Relaxed structures from a DFT study of an adatom of Ti on free-standing monolayer SnS (puckered)

They can include metastable forms and reference structures, such as a clean host or a free molecule. Learned potentials proposed many of the starting structures, and made any amorphous part.

A slab (S50Sn50Ti, charge -2), relaxed in HSE06:
101
Lattice="19.8228 0 0 0 22.1929 0 0 0 19" pbc="T T F"
S 18.112 7.519 6.89
Sn 0.272 9.143 6.892
Sn 18.671 4.579 7.037
Sn 15.509 9.241 7.018
S 17.716 1.958 7.072
Sn 3.962 4.161 7.229
Sn 15.689 22.044 7.222
Sn 19.66 22.183 7.172
Sn 4.023 8.869 7.259
Sn 11.742 9.03 7.31
Sn 11.962 4.237 7.367
Sn 7.942 4.329 7.364
S 2.01 7.181 7.396
S 13.723 7.513 7.418
Sn 7.97 8.819 7.389
Sn 15.826 13.354 7.352
Sn 0.054 13.535 7.366
Sn 4.024 13.533 7.505
Sn 15.781 17.779 7.515
Sn 19.796 17.844 7.468
Sn 3.858 22.19 7.481
Sn 11.873 0.031 7.583
S 2.255 2.169 7.573
S 13.704 2.287 7.63
S 5.952 7.101 7.629
S 17.912 11.757 7.561
Sn 11.677 13.536 7.602
Sn 7.982 21.988 7.613
S 9.911 7.079 7.711
S 14.023 11.446 7.725
S 2.062 11.812 7.7
Sn 7.77 13.566 7.651
Sn 11.839 17.699 7.685
Sn 3.882 17.981 7.651
S 17.756 20.368 7.722
S 5.973 2.591 7.784
S 9.846 2.567 7.756
S 17.812 16.082 7.816
Sn 7.837 17.91 7.775
S 5.9 11.691 7.877
S 9.692 11.837 7.926
S 1.962 16.126 7.934
S 13.711 20.317 7.948
S 1.953 20.44 7.922
Sn 15.911 4.831 8.049
S 13.851 16.005 7.97
S 6.197 20.04 8.04
S 10.111 15.701 8.113
S 5.824 16.225 8.12
S 9.892 20.312 8.154
Sn 17.831 7.329 9.337
Sn 17.56 2.084 9.527
S 0.102 4.465 9.467
S 0.072 9.483 9.466
S 16.154 9.148 9.61
S 19.641 0.548 9.725
S 3.839 4.902 9.686
S 15.772 0.355 9.767
S 3.895 9.291 9.793
S 11.867 4.645 9.866
S 7.895 4.896 9.86
Sn 1.822 6.57 9.864
S 7.855 9.286 9.907
S 11.73 9.521 9.891
S 15.931 13.757 9.894
S 19.805 13.829 9.915
S 4.172 0.159 10.02
Sn 1.741 2.303 10.043
Sn 17.913 11.124 10.034
S 3.88 13.865 10.049
S 15.841 18.234 10.033
S 19.737 18.276 9.983
S 7.917 0.475 10.067
S 11.838 0.504 10.116
Sn 13.827 2.247 10.141
Sn 5.884 6.602 10.134
S 12.146 13.438 10.124
Ti 17.66 4.777 10.245
Sn 10.041 6.5 10.196
Sn 2.008 11.141 10.157
Sn 13.684 11.229 10.239
S 7.725 13.947 10.207
S 11.915 18.14 10.224
S 3.82 18.394 10.201
Sn 5.948 2.129 10.32
Sn 9.945 2.357 10.323
Sn 5.877 10.989 10.317
Sn 17.831 15.553 10.318
S 8.16 17.861 10.32
Sn 17.771 20.041 10.27
Sn 14.778 6.114 10.444
Sn 9.759 11.114 10.386
Sn 13.926 15.366 10.448
Sn 1.909 15.583 10.418
Sn 13.843 19.933 10.448
Sn 1.821 20.086 10.424
Sn 5.75 20.202 10.527
Sn 5.771 15.655 10.602
Sn 9.7 15.662 10.614
Sn 9.919 19.825 10.638
S 16.602 5.309 12.11

A slab (S50Sn50Ti, charge +2, net moment 2 μB), relaxed in rev-vdW-DF2:
101
Lattice="20.2639 0 0 0 21.2164 0 0 0 19" pbc="T T F"
Sn 0.069 4.4 7.611
Sn 16.149 4.401 7.6
Sn 0.017 8.594 7.604
Sn 16.197 8.598 7.606
Sn 0.013 12.791 7.631
Sn 16.199 12.792 7.632
Sn 8.106 0.048 7.724
Sn 4.071 0.077 7.733
Sn 12.142 0.067 7.742
Sn 4.085 4.317 7.696
Sn 8.107 4.28 7.687
Sn 12.126 4.317 7.696
Sn 8.112 8.544 7.667
Sn 4.087 8.553 7.656
Sn 12.132 8.552 7.657
Sn 4.061 12.784 7.665
Sn 8.109 12.771 7.702
Sn 12.155 12.79 7.668
Sn 0.018 16.997 7.664
Sn 4.078 17.026 7.712
Sn 8.102 17.017 7.707
Sn 12.129 17.026 7.715
Sn 16.189 17.005 7.672
Sn 0.022 0.073 7.797
Sn 16.187 0.089 7.852
S 18.228 2.598 7.975
S 18.239 6.81 8.002
S 18.237 10.999 8.02
S 18.248 19.454 8.006
S 2.018 2.546 8.126
S 6.075 2.501 8.128
S 10.137 2.502 8.129
S 14.203 2.539 8.11
S 2.011 6.737 8.065
S 10.13 6.741 8.093
S 14.197 6.746 8.069
S 6.095 6.753 8.09
S 6.055 10.947 8.082
S 2.041 10.989 8.054
S 10.159 10.964 8.089
S 14.171 10.989 8.057
S 2.039 15.226 8.093
S 6.096 15.206 8.103
S 10.101 15.197 8.094
S 14.178 15.234 8.098
S 18.235 15.224 8.064
S 2.026 19.476 8.106
S 6.071 19.484 8.133
S 10.137 19.48 8.138
S 14.181 19.473 8.134
S 16.287 4.706 10.211
S 20.187 4.696 10.219
S 4.011 8.832 10.25
S 16.22 8.901 10.191
S 20.257 8.902 10.188
S 0.008 13.082 10.216
S 16.205 13.082 10.217
S 4.032 0.418 10.319
S 8.104 0.377 10.307
S 12.176 0.425 10.325
S 8.105 4.624 10.266
S 4.064 4.688 10.276
S 12.162 4.673 10.281
S 12.198 8.837 10.25
S 8.115 8.88 10.255
S 8.099 13.041 10.287
S 4.054 13.087 10.255
S 12.163 13.097 10.258
S 4.068 17.327 10.291
S 8.101 17.335 10.294
S 12.122 17.302 10.291
S 16.228 17.336 10.282
S 20.257 17.324 10.272
S 0.11 0.387 10.417
S 16.07 0.32 10.478
Sn 18.234 3.003 10.461
Sn 18.248 18.909 10.495
Sn 2.18 6.635 10.636
Sn 14.042 6.634 10.639
Sn 18.239 6.74 10.583
Sn 2.027 10.717 10.629
Sn 14.187 10.719 10.631
Sn 18.239 10.742 10.601
Sn 18.239 14.852 10.638
Sn 6.109 2.176 10.705
Sn 10.098 2.177 10.706
Sn 2.152 2.344 10.705
Sn 14.052 2.352 10.687
Sn 6.133 6.445 10.67
Sn 10.082 6.439 10.671
Sn 6.108 10.683 10.654
Sn 10.115 10.682 10.661
Sn 2.056 14.867 10.661
Sn 6.087 14.89 10.676
Sn 10.133 14.905 10.67
Sn 14.16 14.871 10.667
Sn 6.092 19.129 10.703
Sn 10.116 19.118 10.707
Sn 2.081 19.169 10.679
Sn 14.133 19.159 10.709
Ti 18.237 0.373 11.4

A slab (S98Sn98Ti, charge +2, net moment 2 μB), relaxed in r2SCAN+rVV10:
197
Lattice="27.7113 0 0 0 30.4743 0 0 0 19" pbc="T T F"
Sn 3.996 0.038 7.735
Sn 19.758 0.028 7.744
Sn 11.878 4.341 7.695
Sn 4.029 4.44 7.716
Sn 7.956 4.357 7.696
Sn 15.799 4.355 7.698
Sn 19.727 4.432 7.72
Sn 0.076 4.507 7.663
Sn 23.681 4.507 7.652
Sn 4.013 8.732 7.691
Sn 7.973 8.743 7.688
Sn 11.88 8.718 7.693
Sn 15.79 8.736 7.696
Sn 19.744 8.732 7.697
Sn 0.029 8.806 7.654
Sn 23.722 8.807 7.657
Sn 7.917 13.042 7.721
Sn 15.84 13.042 7.724
Sn 0.014 13.088 7.677
Sn 3.975 13.067 7.702
Sn 11.882 13.075 7.706
Sn 19.777 13.067 7.706
Sn 23.737 13.088 7.679
Sn 0.003 17.387 7.702
Sn 3.967 17.39 7.714
Sn 7.915 17.385 7.723
Sn 11.876 17.367 7.736
Sn 15.838 17.388 7.723
Sn 19.785 17.392 7.715
Sn 23.747 17.388 7.703
Sn 0.002 21.718 7.724
Sn 3.959 21.73 7.73
Sn 7.921 21.732 7.734
Sn 11.874 21.723 7.725
Sn 15.827 21.732 7.729
Sn 19.794 21.733 7.729
Sn 23.75 21.72 7.724
Sn 0.004 26.087 7.733
Sn 3.967 26.108 7.742
Sn 7.916 26.088 7.727
Sn 11.873 26.087 7.722
Sn 15.83 26.082 7.722
Sn 19.779 26.105 7.738
Sn 23.747 26.097 7.741
Sn 11.876 30.445 7.709
Sn 7.931 30.465 7.718
Sn 15.822 30.461 7.721
Sn 0.066 0.057 7.763
Sn 23.693 0.078 7.835
S 9.906 2.606 8.144
S 13.848 2.605 8.146
S 25.72 2.752 8.052
S 1.956 6.979 8.138
S 5.986 7.019 8.144
S 9.913 6.984 8.144
S 13.845 6.982 8.146
S 17.778 7.006 8.15
S 21.791 6.985 8.141
S 25.733 7.08 8.069
S 1.991 11.326 8.128
S 5.909 11.27 8.147
S 21.761 11.325 8.132
S 25.731 11.337 8.096
S 1.982 15.645 8.141
S 21.769 15.647 8.142
S 25.731 15.639 8.132
S 1.994 28.757 8.14
S 25.743 28.816 8.063
S 2.003 2.747 8.173
S 5.948 2.657 8.163
S 17.804 2.655 8.167
S 21.761 2.732 8.158
S 9.906 11.337 8.156
S 13.855 11.331 8.158
S 17.842 11.274 8.155
S 5.937 15.646 8.161
S 9.877 15.626 8.161
S 13.876 15.633 8.163
S 17.816 15.648 8.163
S 1.976 19.988 8.16
S 5.928 20.001 8.167
S 9.895 19.986 8.165
S 13.849 19.983 8.162
S 17.825 20.006 8.165
S 21.776 19.989 8.16
S 25.732 19.989 8.154
S 17.817 24.347 8.155
S 1.96 24.387 8.19
S 5.925 24.357 8.169
S 9.888 24.357 8.163
S 13.856 24.354 8.16
S 21.797 24.393 8.19
S 25.73 24.376 8.174
S 9.888 28.72 8.155
S 13.862 28.718 8.154
S 17.824 28.747 8.169
S 5.926 28.754 8.166
S 21.758 28.76 8.168
S 11.876 0.42 10.244
S 7.959 4.805 10.231
S 11.877 4.79 10.232
S 15.796 4.804 10.234
S 23.847 4.9 10.23
S 27.615 4.893 10.239
S 3.919 9.101 10.247
S 7.946 9.175 10.233
S 11.879 9.156 10.231
S 15.816 9.165 10.24
S 23.762 9.198 10.201
S 27.702 9.2 10.198
S 0.001 13.474 10.219
S 3.953 13.477 10.242
S 11.88 13.491 10.249
S 19.799 13.478 10.246
S 23.751 13.475 10.221
S 23.756 17.803 10.241
S 27.707 17.802 10.241
S 7.926 0.445 10.254
S 15.825 0.441 10.256
S 0.166 0.537 10.313
S 3.968 0.511 10.271
S 19.782 0.516 10.278
S 4.016 4.925 10.253
S 19.752 4.904 10.261
S 19.832 9.103 10.252
S 7.887 13.444 10.262
S 15.864 13.45 10.263
S 3.954 17.809 10.252
S 7.911 17.817 10.259
S 11.873 17.791 10.27
S 15.841 17.823 10.259
S 19.797 17.813 10.253
S -0.001 22.159 10.262
S 3.947 22.175 10.269
S 7.912 22.172 10.268
S 11.873 22.173 10.259
S 15.834 22.17 10.263
S 19.807 22.182 10.266
S 23.754 22.16 10.261
S 7.907 26.545 10.261
S 11.874 26.539 10.255
S 15.838 26.537 10.256
S 19.783 26.543 10.263
S 3.953 26.568 10.271
S 23.78 26.611 10.3
S 27.694 26.597 10.291
S 23.544 0.44 10.406
Sn 25.735 3.156 10.51
Sn 25.743 28.184 10.503
Sn 25.732 6.895 10.61
Sn 25.732 10.991 10.635
Sn 6.002 2.204 10.693
Sn 9.918 2.168 10.682
Sn 13.835 2.165 10.684
Sn 17.745 2.202 10.699
Sn 21.642 2.349 10.69
Sn 2.116 2.35 10.707
Sn 9.934 6.539 10.679
Sn 13.821 6.538 10.681
Sn 6.064 6.588 10.684
Sn 17.699 6.578 10.688
Sn 2.196 6.801 10.666
Sn 21.572 6.787 10.669
Sn 5.989 10.897 10.677
Sn 9.93 10.904 10.694
Sn 13.832 10.899 10.695
Sn 17.772 10.893 10.685
Sn 21.763 10.948 10.663
Sn 1.988 10.95 10.66
Sn 1.984 15.229 10.676
Sn 5.933 15.218 10.696
Sn 9.887 15.205 10.696
Sn 13.87 15.209 10.698
Sn 17.819 15.221 10.697
Sn 21.768 15.23 10.678
Sn 25.732 15.228 10.667
Sn 1.976 19.54 10.693
Sn 9.898 19.547 10.698
Sn 13.851 19.55 10.696
Sn 21.776 19.542 10.693
Sn 25.731 19.539 10.688
Sn 5.937 19.55 10.7
Sn 17.815 19.557 10.699
Sn 1.986 23.882 10.714
Sn 5.944 23.913 10.7
Sn 9.899 23.908 10.697
Sn 13.852 23.905 10.695
Sn 17.806 23.92 10.691
Sn 21.766 23.887 10.714
Sn 25.732 23.868 10.702
Sn 5.956 28.286 10.698
Sn 9.901 28.274 10.69
Sn 13.849 28.271 10.689
Sn 17.796 28.267 10.699
Sn 2.031 28.361 10.675
Sn 21.715 28.354 10.708
Ti 25.742 0.449 11.348

A slab (S50Sn50Ti, charge +1, net moment 1 μB), relaxed in rev-vdW-DF2:
101
Lattice="20.2639 0 0 0 21.2164 0 0 0 19" pbc="T T F"
Sn 0.081 8.698 7.313
Sn 16.122 0.011 7.432
Sn 16.045 8.607 7.375
Sn 0.012 12.846 7.355
Sn 4.108 12.791 7.441
Sn 16.171 12.842 7.406
Sn 0.021 17.026 7.377
Sn 4.073 17.046 7.444
Sn 16.178 17.034 7.421
Sn 0.021 21.199 7.38
Sn 4.095 0.045 7.505
S 18.313 2.257 7.499
Sn 0.004 4.25 7.504
Sn 4.093 4.322 7.523
S 18.232 6.976 7.52
Sn 4.085 8.525 7.493
Sn 8.11 12.755 7.495
Sn 12.102 12.779 7.488
Sn 8.1 17.005 7.518
Sn 12.127 17.037 7.499
Sn 8.129 0.096 7.568
Sn 12.139 0.098 7.635
Sn 8.187 4.283 7.618
Sn 8.149 8.501 7.569
Sn 12.346 4.317 7.738
Sn 12.205 8.463 7.676
S 18.23 11.061 7.736
S 2.013 2.504 7.831
S 1.983 6.751 7.809
S 2.032 11.004 7.813
S 2.055 15.238 7.79
S 14.145 15.227 7.849
S 18.232 15.241 7.771
S 2.097 19.417 7.841
S 18.204 19.456 7.787
Sn 16.485 4.364 7.931
S 6.08 6.72 7.939
S 10.124 10.945 7.926
S 6.088 10.951 7.887
S 14.156 11.017 7.903
S 6.081 15.188 7.867
S 10.125 15.196 7.912
S 14.126 19.423 7.911
S 6.117 19.479 7.902
S 10.135 19.49 7.927
S 6.1 2.518 7.951
S 10.2 2.513 8.054
S 10.172 6.716 8.053
S 14.357 2.591 8.208
S 14.281 6.678 8.196
S 20.184 8.922 9.938
S 0.006 13.154 9.927
S 0.015 17.322 9.948
S 16.221 0.242 10.042
S 0.014 0.284 9.99
Sn 18.19 1.886 10.003
Sn 18.145 7.223 10.028
S 16.273 9.025 9.964
S 4.013 13.084 10.022
S 16.232 13.155 9.98
S 4.071 17.311 10.028
S 16.213 17.305 9.998
S 4.028 0.377 10.076
S 3.976 4.648 10.096
S 20.165 4.602 10.103
S 4.005 8.88 10.066
S 8.076 8.853 10.136
S 8.081 13.099 10.07
S 12.173 13.093 10.078
S 8.094 17.307 10.092
S 12.139 17.313 10.089
S 12.129 0.297 10.212
S 8.084 0.359 10.154
S 8.093 4.617 10.196
S 12.132 8.961 10.217
S 12.193 4.634 10.33
Sn 18.23 10.966 10.321
Sn 2.002 2.187 10.407
Sn 1.994 6.525 10.382
Sn 2.109 10.829 10.379
Sn 6.072 14.919 10.44
Sn 2.028 14.965 10.367
Sn 14.18 14.962 10.418
Sn 18.252 14.992 10.353
Sn 2.045 19.116 10.404
Sn 18.242 19.106 10.37
Sn 6.057 2.159 10.513
Sn 6.054 6.408 10.511
Sn 6.077 10.66 10.464
Sn 10.058 10.691 10.511
Sn 14.029 10.884 10.474
Sn 10.076 14.913 10.477
Sn 6.083 19.126 10.468
Sn 14.157 19.084 10.47
Sn 10.138 19.163 10.5
Sn 10.133 2.12 10.603
Sn 10.104 6.389 10.623
Sn 14.229 2.139 10.726
Ti 17.777 4.551 10.677
Sn 14.088 6.517 10.817
S 15.788 4.568 11.687

A slab (S98Sn98Ti, charge +1, net moment 1 μB), relaxed in r2SCAN+rVV10:
197
Lattice="27.7113 0 0 0 30.4743 0 0 0 19" pbc="T T F"
Sn 0.079 8.948 7.296
Sn 27.699 4.271 7.43
Sn 23.527 8.797 7.424
Sn 4.013 13.095 7.445
Sn 0.014 13.176 7.371
Sn 23.69 13.169 7.423
Sn 3.996 17.432 7.436
Sn 0.017 17.455 7.405
Sn 23.723 17.453 7.437
Sn 0.007 21.755 7.431
Sn 3.987 21.757 7.447
Sn 0.01 26.07 7.446
Sn 0.014 30.383 7.429
Sn 3.967 4.372 7.461
Sn 7.938 4.35 7.53
S 25.718 7.277 7.543
Sn 3.98 8.732 7.452
Sn 7.949 8.689 7.507
Sn 11.886 13.032 7.52
Sn 15.806 13.044 7.529
Sn 7.954 13.053 7.485
Sn 19.723 13.074 7.515
Sn 7.933 17.394 7.483
Sn 11.874 17.406 7.502
Sn 15.823 17.394 7.533
Sn 19.754 17.429 7.502
Sn 11.885 21.736 7.52
Sn 7.939 21.752 7.484
Sn 15.825 21.753 7.533
Sn 19.767 21.765 7.513
Sn 23.733 21.761 7.462
Sn 3.982 26.091 7.477
Sn 7.939 26.1 7.51
Sn 11.886 26.115 7.54
Sn 23.732 26.081 7.493
Sn 3.971 30.428 7.489
Sn 23.677 30.406 7.509
Sn 7.93 30.469 7.533
Sn 11.896 0.011 7.582
Sn 15.855 0.029 7.633
S 25.792 2.391 7.557
Sn 11.92 4.339 7.607
Sn 11.91 8.67 7.573
Sn 15.864 8.672 7.646
Sn 15.831 26.114 7.562
Sn 19.773 26.11 7.556
Sn 19.799 0.031 7.682
Sn 15.922 4.333 7.704
S 1.975 2.603 7.843
Sn 19.958 4.406 7.838
S 1.922 7.054 7.812
Sn 19.841 8.609 7.752
S 25.716 11.445 7.774
S 2.001 15.703 7.846
S 25.728 15.712 7.83
S 5.921 2.64 7.929
Sn 23.98 4.472 7.908
S 5.925 6.981 7.92
S 5.953 11.329 7.902
S 1.972 11.375 7.858
S 5.937 15.646 7.901
S 9.899 15.659 7.933
S 21.746 15.696 7.907
S 1.996 20.016 7.859
S 5.958 20.013 7.9
S 9.903 19.997 7.933
S 21.753 20.018 7.912
S 25.724 20.016 7.862
S 1.996 24.344 7.878
S 25.728 24.345 7.888
S 5.964 24.352 7.917
S 9.915 24.365 7.947
S 21.751 24.352 7.943
S 2.013 28.665 7.922
S 5.951 28.716 7.939
S 25.706 28.705 7.887
S 9.906 2.619 8
S 9.91 6.949 7.988
S 9.905 11.3 7.953
S 13.854 11.298 7.997
S 17.786 11.324 7.998
S 21.753 11.383 7.962
S 17.818 15.644 7.971
S 13.845 15.669 7.957
S 13.863 19.991 7.958
S 17.801 20.012 7.961
S 13.857 24.371 7.969
S 17.8 24.361 7.984
S 9.906 28.746 7.975
S 21.737 28.673 8.02
S 13.875 28.754 8.01
S 17.837 28.756 8.026
S 13.901 2.616 8.082
S 13.88 6.941 8.066
S 17.909 2.637 8.174
S 17.847 6.954 8.192
S 21.949 2.76 8.324
S 21.86 6.916 8.348
S 27.622 9.248 9.893
S 0.001 13.572 9.909
S 0.008 17.856 9.94
S 0.013 0.376 9.993
S 3.929 0.445 10.012
Sn 25.713 1.977 10.029
S 27.641 4.802 9.976
S 3.876 4.851 9.987
Sn 25.633 7.442 10.024
S 7.904 9.14 10.038
S 3.927 9.195 9.99
S 23.836 9.323 9.961
S 3.93 13.486 9.988
S 7.909 13.494 10.02
S 11.858 13.496 10.048
S 23.778 13.578 9.96
S 3.962 17.847 9.971
S 7.903 17.823 10.016
S 11.866 17.832 10.039
S 19.796 17.847 10.038
S 23.758 17.852 9.973
S 0.008 22.166 9.964
S 3.965 22.174 9.983
S 7.927 22.173 10.019
S 23.76 22.17 9.997
S 0.012 26.497 9.977
S 3.978 26.495 10.018
S 7.918 26.534 10.045
S 23.772 26.489 10.029
S 23.793 0.33 10.073
S 7.883 0.442 10.065
S 11.86 0.428 10.12
S 7.881 4.802 10.062
S 11.862 4.78 10.141
S 11.859 9.14 10.101
S 15.809 13.525 10.061
S 19.827 13.489 10.067
S 15.841 17.82 10.068
S 11.877 22.171 10.052
S 15.822 22.174 10.067
S 19.791 22.173 10.051
S 11.871 26.545 10.072
S 15.836 26.542 10.093
S 19.786 26.503 10.102
S 15.838 0.403 10.177
S 19.816 0.37 10.217
S 15.833 4.78 10.242
S 15.804 9.171 10.163
S 19.758 9.313 10.221
Sn 1.934 6.632 10.336
Sn 25.737 11.212 10.318
Sn 1.967 2.2 10.387
S 19.793 4.818 10.396
Sn 5.961 10.898 10.435
Sn 2.063 11.037 10.38
Sn 5.947 15.238 10.433
Sn 1.995 15.304 10.378
Sn 21.777 15.318 10.437
Sn 25.753 15.351 10.369
Sn 1.992 19.6 10.394
Sn 5.94 19.583 10.433
Sn 21.774 19.599 10.444
Sn 25.743 19.604 10.396
Sn 1.985 23.908 10.413
Sn 5.945 23.91 10.448
Sn 25.743 23.911 10.422
Sn 1.996 28.217 10.444
Sn 25.745 28.229 10.43
Sn 5.911 2.175 10.459
Sn 9.877 2.164 10.528
Sn 5.909 6.541 10.451
Sn 9.875 6.519 10.523
Sn 9.886 10.879 10.489
Sn 13.812 10.895 10.539
Sn 21.605 11.172 10.499
Sn 9.888 15.236 10.469
Sn 13.815 15.25 10.492
Sn 17.77 15.257 10.499
Sn 9.884 19.568 10.466
Sn 13.845 19.566 10.49
Sn 17.808 19.583 10.491
Sn 9.899 23.913 10.477
Sn 13.849 23.918 10.499
Sn 17.805 23.911 10.511
Sn 21.779 23.903 10.472
Sn 21.774 28.199 10.536
Sn 5.941 28.257 10.467
Sn 9.896 28.276 10.502
Sn 13.858 28.276 10.535
Sn 13.853 2.14 10.604
Ti 25.27 4.706 10.611
Sn 13.833 6.514 10.601
Sn 17.711 10.97 10.552
Sn 17.822 28.277 10.555
Sn 17.843 2.102 10.675
Sn 17.77 6.512 10.727
Sn 21.837 2.122 10.78
Sn 21.638 6.637 10.954
S 23.325 4.777 11.704

A slab (S50Sn50Ti, net moment 2 μB), relaxed in rev-vdW-DF2:
101
Lattice="20.2639 0 0 0 21.2164 0 0 0 19" pbc="T T F"
Sn 0.194 8.746 7.786
Sn 16.047 8.777 7.846
S 18.313 7.112 7.88
Sn 16.144 0.028 8.035
Sn 20.253 0.043 8.03
Sn 8.09 8.514 8.034
Sn 12.14 8.541 8.05
Sn 8.084 12.835 8.025
Sn 0.03 12.903 7.959
Sn 4.113 12.856 8.01
Sn 12.059 12.881 8.027
Sn 16.175 12.866 7.95
Sn 0 17.079 8.037
Sn 16.182 17.068 8.048
Sn 3.966 0.159 8.133
S 18.145 2.08 8.149
Sn 3.965 4.215 8.132
Sn 8.112 4.267 8.112
Sn 12.241 4.253 8.133
Sn 4.042 8.51 8.056
Sn 12.142 17.027 8.081
Sn 4.039 17.105 8.074
Sn 8.055 17.091 8.095
Sn 8.11 21.197 8.106
Sn 12.164 0.051 8.157
S 18.242 11.11 8.265
S 6.067 6.722 8.44
S 10.135 6.732 8.443
S 14.23 6.79 8.445
S 6.087 11.01 8.401
S 10.086 11.03 8.399
S 14.23 10.98 8.389
S 2.059 11.072 8.388
S 14.173 15.249 8.443
S 2.035 15.269 8.428
S 18.24 15.266 8.391
S 6.07 2.493 8.509
S 10.165 2.491 8.502
Sn 16.438 4.368 8.461
Sn 19.689 4.514 8.491
S 1.968 6.767 8.451
S 10.243 15.09 8.469
S 6.024 15.245 8.463
S 6.248 19.269 8.48
S 2.047 19.448 8.505
S 10.107 19.41 8.486
S 14.11 19.377 8.527
S 18.22 19.444 8.458
S 2.158 2.242 8.567
S 14.208 2.426 8.575
Sn 18.302 7.201 10.423
S 16.345 8.895 10.446
S 20.213 8.996 10.397
S 16.224 13.144 10.531
S 20.261 13.145 10.539
S 4.072 8.933 10.613
S 8.099 8.866 10.595
S 12.113 8.952 10.603
S 12.262 12.985 10.617
S 4.018 13.088 10.602
S 8.067 13.128 10.608
S 0 17.318 10.618
S 16.204 17.302 10.63
S 4.27 0.124 10.699
S 12.075 0.253 10.719
S 16.174 0.286 10.665
S 20.243 0.322 10.654
S 8.125 0.36 10.682
Sn 18.195 1.885 10.697
S 8.112 4.624 10.677
S 4.035 4.654 10.693
S 12.193 4.675 10.694
S 8.214 17.128 10.673
S 4.042 17.341 10.67
S 12.134 17.287 10.68
Sn 18.253 10.913 10.84
Sn 2.173 10.862 10.944
Sn 14.035 10.874 10.948
Sn 6.096 6.421 11.012
Sn 10.118 6.434 11.016
Sn 2.115 6.512 11.037
Sn 14.107 6.584 11.037
Sn 6.119 10.701 10.971
Sn 10.066 10.715 10.97
Sn 14.175 14.902 11
Sn 2.025 14.952 10.985
Sn 6.1 14.958 11.021
Sn 10.037 14.982 11.027
Sn 18.232 14.965 10.959
Sn 18.218 19.09 11.02
Sn 6.043 19.187 11.046
Sn 2.03 2.13 11.132
Sn 6.102 2.106 11.064
Sn 10.139 2.134 11.061
Sn 14.151 2.163 11.136
S 0.394 4.371 11.056
S 15.913 4.501 11.066
Sn 2.038 19.114 11.053
Sn 10.138 19.114 11.058
Sn 14.131 19.072 11.072
Ti 18.295 4.613 11.214
